Relaxed structures from a DFT study of interstitial N at the coincidence interface of C54 TiSi2(001) with Ti-terminated TiN(111)

They can include metastable forms and reference structures, such as a clean host or a free molecule. Learned potentials proposed many of the starting structures, and made any amorphous part.

A slab (N58Si84Ti118, net moment 9.8 μB), relaxed in r2SCAN with the first 59 atoms held:
260
Lattice="11.873 4.1324 0 2.3153 12.3972 0 0 0 33.44" pbc="T T F"
N 5.993 2.881 12.629
N 10.833 10.036 12.637
N 9.554 12.662 12.638
N 11.152 15.067 12.637
N 1.489 0.721 12.671
N 3.136 3.07 12.661
N 10.489 5.062 12.72
N 7.623 5.269 12.656
N 4.684 5.479 12.679
N 1.853 5.725 12.714
N 12.097 7.457 12.729
N 9.222 7.666 12.7
N 6.315 7.886 12.724
N 3.45 8.088 12.681
N 7.937 10.29 12.687
N 5.061 10.464 12.736
N 2.166 10.709 12.698
N 12.441 12.46 12.67
N 6.671 12.865 12.661
Ti 6.109 4.567 13.722
Ti 10.93 11.698 13.731
Ti 4.564 2.109 13.843
Ti 7.717 6.919 13.849
Ti 9.324 9.356 13.83
Ti 5.141 12.143 13.834
Ti 1.655 2.391 13.873
Ti 8.968 4.285 13.901
Ti 3.227 4.673 13.916
Ti 4.81 7.104 13.888
Ti 1.941 7.447 13.91
Ti 12.232 9.164 13.885
Ti 3.497 9.743 13.884
Ti 8.077 11.992 13.892
Ti 2.341 12.381 13.874
Ti 12.467 14.15 13.855
Ti 9.672 14.332 13.866
Ti 10.572 6.721 13.986
Ti 6.492 9.552 13.988
Si 6.182 6.657 16.047
Si 10.833 9.557 16.049
Si 13.532 13.508 16.039
Si 8.488 13.602 16.032
Si 1.203 1.204 16.094
Si 3.486 2.709 16.054
Si 8.522 5.519 16.061
Si 8.543 10.79 16.062
Si 3.856 11.013 16.078
Si 10.798 15.091 16.07
Ti 6.071 3.892 16.218
Si 3.765 5.577 16.19
Si 1.316 6.602 16.196
Ti 10.915 12.4 16.217
Ti 1.279 3.96 16.28
Ti 10.782 3.991 16.3
Ti 3.899 8.213 16.301
Ti 8.494 8.15 16.286
Ti 6.212 12.269 16.264
Si 6.184 9.599 16.443
Si 10.831 6.714 16.457
Ti 4.488 2.155 6.504
Ti 1.608 2.373 6.511
Ti 8.991 4.333 6.507
Ti 6.106 4.551 6.503
Ti 3.222 4.767 6.507
Ti 10.603 6.722 6.513
Ti 7.722 6.941 6.51
Ti 4.84 7.161 6.512
Ti 1.958 7.377 6.51
Ti 12.215 9.114 6.511
Ti 9.335 9.328 6.511
Ti 6.455 9.549 6.514
Ti 3.575 9.77 6.515
Ti 10.95 11.723 6.502
Ti 8.069 11.939 6.505
Ti 5.189 12.158 6.512
Ti 2.312 12.38 6.511
Ti 12.569 14.12 6.505
Ti 9.687 14.336 6.499
N 2.988 1.429 7.669
N 7.487 3.607 7.662
N 4.602 3.824 7.663
N 1.723 4.041 7.671
N 11.983 5.781 7.675
N 9.105 5.998 7.674
N 6.219 6.217 7.67
N 3.337 6.436 7.67
N 10.717 8.386 7.674
N 7.835 8.604 7.674
N 4.955 8.823 7.676
N 2.077 9.044 7.672
N 12.332 10.782 7.669
N 9.449 10.995 7.667
N 6.569 11.213 7.671
N 3.691 11.435 7.677
N 11.066 13.393 7.661
N 8.183 13.608 7.662
N 12.685 15.787 7.67
Ti 1.488 0.704 8.904
Ti 5.984 2.88 8.884
Ti 3.102 3.097 8.897
Ti 10.485 5.057 8.91
Ti 7.602 5.276 8.893
Ti 4.717 5.49 8.892
Ti 1.841 5.707 8.904
Ti 12.099 7.447 8.909
Ti 9.216 7.665 8.908
Ti 6.334 7.882 8.91
Ti 3.455 8.1 8.91
Ti 10.832 10.054 8.895
Ti 7.947 10.27 8.903
Ti 5.069 10.488 8.909
Ti 2.19 10.711 8.903
Ti 12.447 12.45 8.89
Ti 9.564 12.664 8.885
Ti 6.682 12.879 8.895
Ti 11.183 15.062 8.893
N 4.486 2.15 10.164
N 1.604 2.374 10.187
N 8.989 4.336 10.173
N 6.1 4.553 10.16
N 3.214 4.766 10.177
N 10.604 6.72 10.19
N 7.723 6.94 10.186
N 4.831 7.161 10.185
N 1.955 7.378 10.178
N 12.216 9.111 10.184
N 9.33 9.321 10.183
N 6.448 9.542 10.194
N 3.571 9.765 10.191
N 10.947 11.72 10.165
N 8.058 11.936 10.171
N 5.184 12.152 10.183
N 12.565 14.125 10.172
N 9.678 14.332 10.156
N 14.18 16.515 10.19
Ti 7.493 3.609 11.425
Ti 4.593 3.826 11.432
Ti 6.208 6.224 11.443
Ti 12.336 10.777 11.444
Ti 9.438 10.984 11.431
Ti 11.062 13.397 11.428
Ti 8.186 13.605 11.437
Ti 2.983 1.427 11.451
Ti 1.724 4.044 11.482
Ti 11.985 5.787 11.489
Ti 9.107 5.997 11.475
Ti 3.337 6.426 11.472
Ti 10.723 8.378 11.473
Ti 7.82 8.6 11.484
Ti 4.952 8.828 11.498
Ti 2.057 9.044 11.457
Ti 6.563 11.204 11.478
Ti 3.681 11.436 11.461
Ti 12.684 15.79 11.473
Ti 4.931 1.941 18.237
Ti 12.07 14.343 18.235
Si 7.369 3.345 18.292
Si 2.593 3.355 18.337
Si 4.872 4.686 18.313
Ti 7.312 6.075 18.322
Si 2.537 8.791 18.336
Ti 9.691 10.207 18.315
Si 2.579 11.589 18.322
Si 12.116 11.6 18.307
Si 9.622 12.948 18.289
Si 4.858 12.962 18.303
Si 9.641 4.725 18.384
Ti 2.557 6.072 18.388
Ti 12.093 6.056 18.424
Si 4.994 7.455 18.407
Si 9.687 7.471 18.433
Si 7.311 8.808 18.423
Si 12.009 8.813 18.394
Ti 4.899 10.227 18.406
Si 7.352 11.556 18.361
Si 4.996 3.319 20.441
Si 7.248 12.959 20.442
Si 12.003 12.964 20.43
Ti 9.65 14.345 20.442
Si 12.062 15.72 20.447
Si 0.165 0.52 20.509
Ti 2.571 1.946 20.475
Si 2.532 4.68 20.502
Si 7.273 4.664 20.476
Ti 4.939 6.05 20.505
Ti 9.686 6.069 20.534
Si 7.34 7.445 20.519
Si 2.593 7.467 20.493
Si 12.093 7.475 20.515
Si 4.907 8.805 20.504
Si 9.652 8.839 20.517
Ti 2.551 10.203 20.474
Ti 7.313 10.211 20.517
Ti 12.064 10.226 20.487
Si 4.959 11.632 20.495
Si 9.719 11.622 20.457
Si 1.364 2.627 22.641
Si 6.125 2.625 22.618
Ti 3.772 4.004 22.604
Ti 8.535 4.014 22.602
Si 1.407 5.389 22.633
Si 6.181 5.382 22.627
Si 10.945 5.402 22.62
Si 3.704 6.751 22.609
Ti 6.11 8.133 22.632
Ti 10.874 8.143 22.63
Si 3.758 9.525 22.611
Si 6.066 10.886 22.598
Si 10.815 10.876 22.577
Ti 3.728 12.28 22.622
Ti 8.473 12.275 22.598
Ti 13.219 12.273 22.593
Si 6.138 13.671 22.572
Si 10.876 13.666 22.558
Si 13.192 15.023 22.589
Si 8.467 6.765 22.654
Si 8.512 9.521 22.666
Si 3.812 2.605 24.724
Si 3.743 5.392 24.729
Si 10.9 6.749 24.748
Si 6.092 9.567 24.742
Si 10.827 9.553 24.74
Si 3.692 10.885 24.727
Ti 6.119 12.293 24.709
Ti 10.836 12.263 24.694
Si 13.262 13.662 24.706
Si 10.859 14.979 24.713
Si 1.482 1.251 24.769
Ti 1.383 4.012 24.832
Ti 6.169 4.009 24.83
Ti 10.916 4.018 24.753
Si 8.562 5.385 24.756
Si 6.083 6.749 24.759
Si 1.283 6.772 24.75
Ti 3.727 8.123 24.762
Si 8.404 10.905 24.772
Si 8.554 13.652 24.754
Ti 8.471 8.135 24.857
Ti 2.469 6.05 26.842
Ti 7.325 6.067 26.841
Si 2.378 8.681 26.842
Ti 5.048 1.906 26.874
Si 2.778 3.152 26.861
Si 7.582 3.218 26.86
Si 4.733 4.763 26.872
Si 9.642 4.767 26.901
Ti 12.177 6.103 26.866
Si 5.019 7.367 26.902
Si 9.915 7.379 26.884
Si 7.057 8.938 26.886
Si 11.868 9.002 26.876
Ti 4.739 10.14 26.881
Ti 9.595 10.25 26.886
Si 7.142 11.573 26.935
Si 2.679 11.742 26.857
Si 11.974 11.688 26.944
Si 9.814 12.98 26.92
Ti 12.206 14.405 26.866
Si 4.979 12.857 26.96
N 2.532 10.207 27.697

A slab (N58Si84Ti118, net moment 9.8 μB), relaxed in r2SCAN with the first 59 atoms held:
260
Lattice="11.873 4.1324 0 2.3153 12.3972 0 0 0 33.44" pbc="T T F"
N 5.993 2.881 12.629
N 10.833 10.036 12.637
N 9.554 12.662 12.638
N 11.152 15.067 12.637
N 1.489 0.721 12.671
N 3.136 3.07 12.661
N 10.489 5.062 12.72
N 7.623 5.269 12.656
N 4.684 5.479 12.679
N 1.853 5.725 12.714
N 12.097 7.457 12.729
N 9.222 7.666 12.7
N 6.315 7.886 12.724
N 3.45 8.088 12.681
N 7.937 10.29 12.687
N 5.061 10.464 12.736
N 2.166 10.709 12.698
N 12.441 12.46 12.67
N 6.671 12.865 12.661
Ti 6.109 4.567 13.722
Ti 10.93 11.698 13.731
Ti 4.564 2.109 13.843
Ti 7.717 6.919 13.849
Ti 9.324 9.356 13.83
Ti 5.141 12.143 13.834
Ti 1.655 2.391 13.873
Ti 8.968 4.285 13.901
Ti 3.227 4.673 13.916
Ti 4.81 7.104 13.888
Ti 1.941 7.447 13.91
Ti 12.232 9.164 13.885
Ti 3.497 9.743 13.884
Ti 8.077 11.992 13.892
Ti 2.341 12.381 13.874
Ti 12.467 14.15 13.855
Ti 9.672 14.332 13.866
Ti 10.572 6.721 13.986
Ti 6.492 9.552 13.988
Si 6.182 6.657 16.047
Si 10.833 9.557 16.049
Si 13.532 13.508 16.039
Si 8.488 13.602 16.032
Si 1.203 1.204 16.094
Si 3.486 2.709 16.054
Si 8.522 5.519 16.061
Si 8.543 10.79 16.062
Si 3.856 11.013 16.078
Si 10.798 15.091 16.07
Ti 6.071 3.892 16.218
Si 3.765 5.577 16.19
Si 1.316 6.602 16.196
Ti 10.915 12.4 16.217
Ti 1.279 3.96 16.28
Ti 10.782 3.991 16.3
Ti 3.899 8.213 16.301
Ti 8.494 8.15 16.286
Ti 6.212 12.269 16.264
Si 6.184 9.599 16.443
Si 10.831 6.714 16.457
Ti 4.488 2.155 6.504
Ti 1.608 2.373 6.51
Ti 8.99 4.333 6.506
Ti 6.106 4.551 6.503
Ti 3.222 4.767 6.507
Ti 10.603 6.722 6.513
Ti 7.722 6.941 6.51
Ti 4.84 7.161 6.512
Ti 1.958 7.377 6.51
Ti 12.215 9.114 6.511
Ti 9.335 9.328 6.511
Ti 6.455 9.549 6.514
Ti 3.575 9.77 6.515
Ti 10.95 11.723 6.502
Ti 8.069 11.939 6.505
Ti 5.189 12.158 6.512
Ti 2.312 12.38 6.511
Ti 12.569 14.12 6.505
Ti 9.687 14.336 6.499
N 2.988 1.429 7.669
N 7.487 3.607 7.662
N 4.602 3.824 7.662
N 1.723 4.041 7.671
N 11.983 5.781 7.675
N 9.105 5.998 7.674
N 6.219 6.217 7.67
N 3.337 6.436 7.67
N 10.717 8.386 7.674
N 7.835 8.604 7.674
N 4.955 8.823 7.676
N 2.077 9.044 7.672
N 12.332 10.782 7.669
N 9.449 10.995 7.667
N 6.569 11.213 7.671
N 3.691 11.435 7.677
N 11.066 13.393 7.661
N 8.183 13.608 7.662
N 12.685 15.787 7.67
Ti 1.488 0.704 8.904
Ti 5.984 2.88 8.884
Ti 3.102 3.097 8.897
Ti 10.485 5.057 8.91
Ti 7.602 5.276 8.893
Ti 4.717 5.49 8.892
Ti 1.841 5.707 8.904
Ti 12.099 7.447 8.909
Ti 9.216 7.665 8.908
Ti 6.334 7.882 8.91
Ti 3.455 8.1 8.91
Ti 10.832 10.054 8.895
Ti 7.947 10.27 8.903
Ti 5.069 10.488 8.909
Ti 2.19 10.711 8.903
Ti 12.447 12.45 8.89
Ti 9.565 12.665 8.885
Ti 6.682 12.879 8.895
Ti 11.183 15.062 8.893
N 4.486 2.151 10.164
N 1.604 2.374 10.187
N 8.989 4.336 10.173
N 6.1 4.553 10.16
N 3.214 4.766 10.177
N 10.604 6.72 10.19
N 7.723 6.94 10.186
N 4.831 7.16 10.185
N 1.955 7.378 10.178
N 12.216 9.111 10.184
N 9.33 9.321 10.183
N 6.448 9.542 10.195
N 3.571 9.765 10.191
N 10.947 11.72 10.165
N 8.058 11.936 10.171
N 5.184 12.152 10.183
N 12.565 14.125 10.172
N 9.678 14.332 10.156
N 14.18 16.515 10.19
Ti 7.493 3.609 11.425
Ti 4.593 3.827 11.432
Ti 6.208 6.224 11.443
Ti 12.336 10.777 11.444
Ti 9.438 10.984 11.431
Ti 11.062 13.397 11.428
Ti 8.186 13.605 11.437
Ti 2.983 1.428 11.451
Ti 1.724 4.044 11.482
Ti 11.985 5.788 11.489
Ti 9.107 5.997 11.475
Ti 3.337 6.426 11.472
Ti 10.722 8.378 11.472
Ti 7.82 8.6 11.484
Ti 4.952 8.828 11.498
Ti 2.056 9.044 11.457
Ti 6.563 11.204 11.478
Ti 3.681 11.436 11.461
Ti 12.684 15.79 11.474
Ti 4.927 1.938 18.237
Ti 12.067 14.341 18.237
Si 7.364 3.341 18.292
Si 2.589 3.353 18.337
Si 4.876 4.689 18.307
Ti 7.314 6.077 18.317
Si 2.538 8.796 18.343
Ti 9.695 10.211 18.314
Si 2.577 11.586 18.329
Si 12.122 11.605 18.31
Si 9.617 12.946 18.291
Si 4.853 12.959 18.303
Si 9.639 4.721 18.38
Ti 2.561 6.076 18.39
Ti 12.09 6.053 18.422
Si 4.997 7.462 18.405
Si 9.687 7.476 18.427
Si 7.315 8.818 18.424
Si 12.013 8.818 18.392
Ti 4.902 10.229 18.412
Si 7.358 11.561 18.367
Si 4.987 3.319 20.433
Si 12.001 12.966 20.446
Ti 9.656 14.337 20.443
Si 12.065 15.716 20.449
Si 0.169 0.516 20.507
Ti 2.577 1.938 20.475
Si 2.538 4.678 20.493
Si 7.272 4.662 20.456
Ti 4.93 6.057 20.494
Ti 9.687 6.068 20.518
Si 7.334 7.449 20.505
Si 2.595 7.468 20.504
Si 12.09 7.478 20.501
Si 4.902 8.809 20.517
Si 9.654 8.842 20.508
Ti 2.552 10.201 20.492
Ti 7.303 10.22 20.528
Ti 12.058 10.235 20.489
Si 4.958 11.63 20.515
Si 9.724 11.623 20.467
Si 7.237 12.959 20.451
Si 1.365 2.619 22.594
Si 6.105 2.607 22.558
Ti 3.769 4.004 22.608
Ti 8.515 4.002 22.589
Si 1.415 5.406 22.586
Si 6.17 5.397 22.583
Si 10.925 5.392 22.614
Si 3.724 6.764 22.647
Si 8.476 6.761 22.625
Ti 6.131 8.147 22.632
Ti 10.881 8.151 22.619
Si 3.768 9.518 22.64
Si 8.533 9.536 22.628
Si 6.055 10.9 22.642
Si 10.821 10.896 22.628
Ti 3.707 12.267 22.635
Ti 8.47 12.276 22.597
Ti 13.225 12.28 22.605
Si 6.117 13.655 22.634
Si 10.877 13.658 22.608
Si 13.171 15.013 22.595
Si 1.373 1.304 24.739
Ti 1.404 4.027 24.711
Ti 6.115 3.99 24.696
Si 8.546 5.389 24.718
Si 1.41 6.741 24.729
Si 6.146 6.713 24.736
Si 10.85 6.75 24.727
Si 8.493 10.896 24.736
Si 8.429 13.681 24.717
Si 13.211 13.662 24.726
Si 10.748 15.032 24.742
Si 3.687 2.631 24.764
Ti 10.879 3.991 24.754
Si 3.832 5.382 24.767
Ti 3.768 8.146 24.845
Ti 8.513 8.159 24.775
Si 6.156 9.531 24.766
Si 10.957 9.52 24.765
Si 3.676 10.888 24.766
Ti 6.066 12.272 24.841
Ti 10.854 12.277 24.819
Ti 4.909 10.209 26.849
Ti 11.932 14.314 26.844
Ti 4.882 1.98 26.878
Si 2.434 3.309 26.932
Si 7.263 3.421 26.941
Si 9.556 4.542 26.851
Si 5.099 4.705 26.929
Ti 2.642 6.044 26.879
Ti 11.908 6.01 26.886
Ti 7.498 6.139 26.875
Si 5.176 7.338 26.883
Si 9.86 7.6 26.854
Si 2.318 8.903 26.868
Si 7.21 8.913 26.906
Ti 9.766 10.237 26.852
Si 12.236 11.421 26.866
Si 2.593 11.512 26.908
Si 7.505 11.523 26.877
Si 4.66 13.062 26.879
Si 9.465 13.129 26.855
Si 12.139 8.732 26.96
N 9.689 6.072 27.703

A slab (N58Si84Ti118, net moment 10.7 μB), relaxed in r2SCAN with the first 59 atoms held:
260
Lattice="11.873 4.1324 0 2.3153 12.3972 0 0 0 33.44" pbc="T T F"
N 5.993 2.881 12.629
N 10.833 10.036 12.637
N 9.554 12.662 12.638
N 11.152 15.067 12.637
N 1.489 0.721 12.671
N 3.136 3.07 12.661
N 10.489 5.062 12.72
N 7.623 5.269 12.656
N 4.684 5.479 12.679
N 1.853 5.725 12.714
N 12.097 7.457 12.729
N 9.222 7.666 12.7
N 6.315 7.886 12.724
N 3.45 8.088 12.681
N 7.937 10.29 12.687
N 5.061 10.464 12.736
N 2.166 10.709 12.698
N 12.441 12.46 12.67
N 6.671 12.865 12.661
Ti 6.109 4.567 13.722
Ti 10.93 11.698 13.731
Ti 4.564 2.109 13.843
Ti 7.717 6.919 13.849
Ti 9.324 9.356 13.83
Ti 5.141 12.143 13.834
Ti 1.655 2.391 13.873
Ti 8.968 4.285 13.901
Ti 3.227 4.673 13.916
Ti 4.81 7.104 13.888
Ti 1.941 7.447 13.91
Ti 12.232 9.164 13.885
Ti 3.497 9.743 13.884
Ti 8.077 11.992 13.892
Ti 2.341 12.381 13.874
Ti 12.467 14.15 13.855
Ti 9.672 14.332 13.866
Ti 10.572 6.721 13.986
Ti 6.492 9.552 13.988
Si 6.182 6.657 16.047
Si 10.833 9.557 16.049
Si 13.532 13.508 16.039
Si 8.488 13.602 16.032
Si 1.203 1.204 16.094
Si 3.486 2.709 16.054
Si 8.522 5.519 16.061
Si 8.543 10.79 16.062
Si 3.856 11.013 16.078
Si 10.798 15.091 16.07
Ti 6.071 3.892 16.218
Si 3.765 5.577 16.19
Si 1.316 6.602 16.196
Ti 10.915 12.4 16.217
Ti 1.279 3.96 16.28
Ti 10.782 3.991 16.3
Ti 3.899 8.213 16.301
Ti 8.494 8.15 16.286
Ti 6.212 12.269 16.264
Si 6.184 9.599 16.443
Si 10.831 6.714 16.457
Ti 4.488 2.155 6.504
Ti 1.608 2.373 6.51
Ti 8.991 4.333 6.507
Ti 6.106 4.551 6.503
Ti 3.222 4.767 6.507
Ti 10.603 6.722 6.513
Ti 7.722 6.941 6.51
Ti 4.84 7.161 6.512
Ti 1.958 7.377 6.51
Ti 12.215 9.114 6.511
Ti 9.335 9.328 6.511
Ti 6.455 9.548 6.514
Ti 3.575 9.77 6.515
Ti 10.95 11.723 6.502
Ti 8.069 11.939 6.505
Ti 5.189 12.158 6.512
Ti 2.312 12.38 6.511
Ti 12.569 14.12 6.505
Ti 9.687 14.336 6.499
N 2.988 1.429 7.669
N 7.487 3.607 7.662
N 4.602 3.824 7.663
N 1.723 4.041 7.671
N 11.983 5.781 7.675
N 9.105 5.998 7.674
N 6.219 6.217 7.67
N 3.337 6.436 7.67
N 10.717 8.386 7.674
N 7.835 8.604 7.674
N 4.955 8.823 7.676
N 2.077 9.044 7.672
N 12.332 10.782 7.669
N 9.449 10.995 7.667
N 6.569 11.213 7.671
N 3.691 11.435 7.677
N 11.066 13.393 7.661
N 8.183 13.608 7.662
N 12.685 15.787 7.67
Ti 1.488 0.704 8.904
Ti 5.984 2.88 8.884
Ti 3.102 3.097 8.897
Ti 10.485 5.057 8.91
Ti 7.602 5.276 8.893
Ti 4.717 5.49 8.892
Ti 1.841 5.707 8.904
Ti 12.099 7.447 8.909
Ti 9.216 7.665 8.908
Ti 6.334 7.882 8.91
Ti 3.455 8.1 8.91
Ti 10.832 10.054 8.895
Ti 7.947 10.27 8.903
Ti 5.069 10.488 8.909
Ti 2.19 10.711 8.903
Ti 12.447 12.45 8.89
Ti 9.564 12.664 8.885
Ti 6.682 12.879 8.895
Ti 11.183 15.062 8.893
N 4.486 2.15 10.164
N 1.604 2.374 10.187
N 8.989 4.336 10.173
N 6.1 4.553 10.16
N 3.214 4.766 10.177
N 10.604 6.72 10.19
N 7.723 6.94 10.186
N 4.831 7.161 10.185
N 1.955 7.378 10.178
N 12.216 9.111 10.184
N 9.33 9.321 10.183
N 6.448 9.542 10.194
N 3.571 9.765 10.191
N 10.947 11.72 10.165
N 8.058 11.936 10.171
N 5.184 12.153 10.183
N 12.565 14.125 10.172
N 9.678 14.332 10.156
N 14.18 16.515 10.19
Ti 7.493 3.609 11.426
Ti 4.593 3.826 11.432
Ti 6.208 6.224 11.443
Ti 12.337 10.777 11.444
Ti 9.438 10.984 11.431
Ti 11.062 13.397 11.428
Ti 8.186 13.605 11.437
Ti 2.983 1.427 11.451
Ti 1.724 4.044 11.482
Ti 11.985 5.787 11.489
Ti 9.107 5.997 11.475
Ti 3.337 6.426 11.472
Ti 10.722 8.378 11.473
Ti 7.82 8.6 11.484
Ti 4.952 8.828 11.498
Ti 2.057 9.044 11.457
Ti 6.563 11.204 11.478
Ti 3.681 11.435 11.461
Ti 12.684 15.79 11.473
Ti 4.932 1.94 18.233
Ti 12.07 14.344 18.24
Si 7.369 3.343 18.293
Si 2.591 3.353 18.337
Si 4.873 4.686 18.308
Ti 7.311 6.073 18.32
Si 2.539 8.794 18.338
Ti 9.69 10.208 18.312
Si 2.579 11.59 18.326
Si 12.117 11.6 18.309
Si 9.622 12.949 18.289
Si 4.857 12.964 18.306
Si 9.639 4.721 18.388
Ti 2.558 6.073 18.388
Ti 12.091 6.054 18.428
Si 4.993 7.456 18.402
Si 9.684 7.467 18.431
Si 7.313 8.81 18.421
Si 12.009 8.813 18.393
Ti 4.902 10.23 18.408
Si 7.354 11.558 18.358
Si 4.996 3.32 20.434
Si 9.72 11.624 20.45
Si 7.244 12.959 20.437
Si 12.006 12.964 20.44
Ti 9.653 14.342 20.445
Si 0.162 0.52 20.524
Ti 2.57 1.948 20.481
Si 2.53 4.681 20.497
Si 7.275 4.663 20.475
Ti 4.941 6.047 20.491
Ti 9.692 6.066 20.534
Si 7.336 7.443 20.511
Si 2.588 7.467 20.494
Si 12.096 7.475 20.516
Si 4.905 8.804 20.501
Si 9.655 8.837 20.507
Ti 2.544 10.206 20.481
Ti 7.307 10.216 20.511
Ti 12.064 10.224 20.491
Si 4.949 11.634 20.502
Si 12.069 15.721 20.461
Si 1.35 2.623 22.646
Si 6.121 2.623 22.602
Ti 3.77 3.998 22.596
Ti 8.527 4.011 22.608
Si 1.406 5.378 22.636
Si 6.175 5.392 22.627
Si 10.944 5.396 22.647
Si 3.708 6.736 22.588
Si 8.465 6.756 22.632
Ti 6.11 8.133 22.628
Ti 10.868 8.136 22.623
Si 3.759 9.527 22.596
Si 8.515 9.526 22.63
Si 6.064 10.887 22.606
Si 10.819 10.891 22.579
Ti 3.729 12.278 22.639
Ti 8.472 12.277 22.585
Ti 13.227 12.279 22.605
Si 6.135 13.663 22.574
Si 10.885 13.669 22.569
Si 13.187 15.022 22.63
Si 3.79 2.6 24.712
Si 3.768 5.389 24.726
Si 8.505 5.398 24.749
Ti 3.726 8.124 24.711
Si 10.834 9.556 24.715
Si 3.714 10.846 24.749
Si 8.426 10.889 24.739
Ti 6.113 12.291 24.73
Ti 10.867 12.27 24.719
Si 8.544 13.65 24.729
Si 10.875 14.99 24.721
Si 1.47 1.251 24.784
Ti 1.379 4.006 24.836
Ti 6.151 4 24.809
Ti 10.915 4.018 24.827
Si 1.294 6.761 24.754
Si 6.059 6.772 24.778
Si 10.831 6.774 24.781
Ti 8.477 8.139 24.789
Si 6.115 9.557 24.75
Si 13.306 13.652 24.763
Ti 2.469 5.956 26.814
Ti 12.132 6.155 26.831
Ti 5.055 1.933 26.858
Si 2.894 3.219 26.88
Si 7.534 3.188 26.853
Si 4.836 4.785 26.892
Si 9.546 4.827 26.887
Ti 7.256 6.073 26.87
Si 4.806 7.444 26.927
Si 9.755 7.449 26.934
Si 2.547 8.642 26.932
Si 7.171 8.849 26.854
Si 11.782 8.997 26.872
Ti 4.904 10.181 26.921
Ti 9.599 10.221 26.881
Si 2.768 11.63 26.875
Si 7.311 11.612 26.874
Si 12.018 11.637 26.931
Si 9.685 12.915 26.892
Si 4.943 12.962 26.932
Ti 12.132 14.344 26.873
N 1.351 3.951 27.273
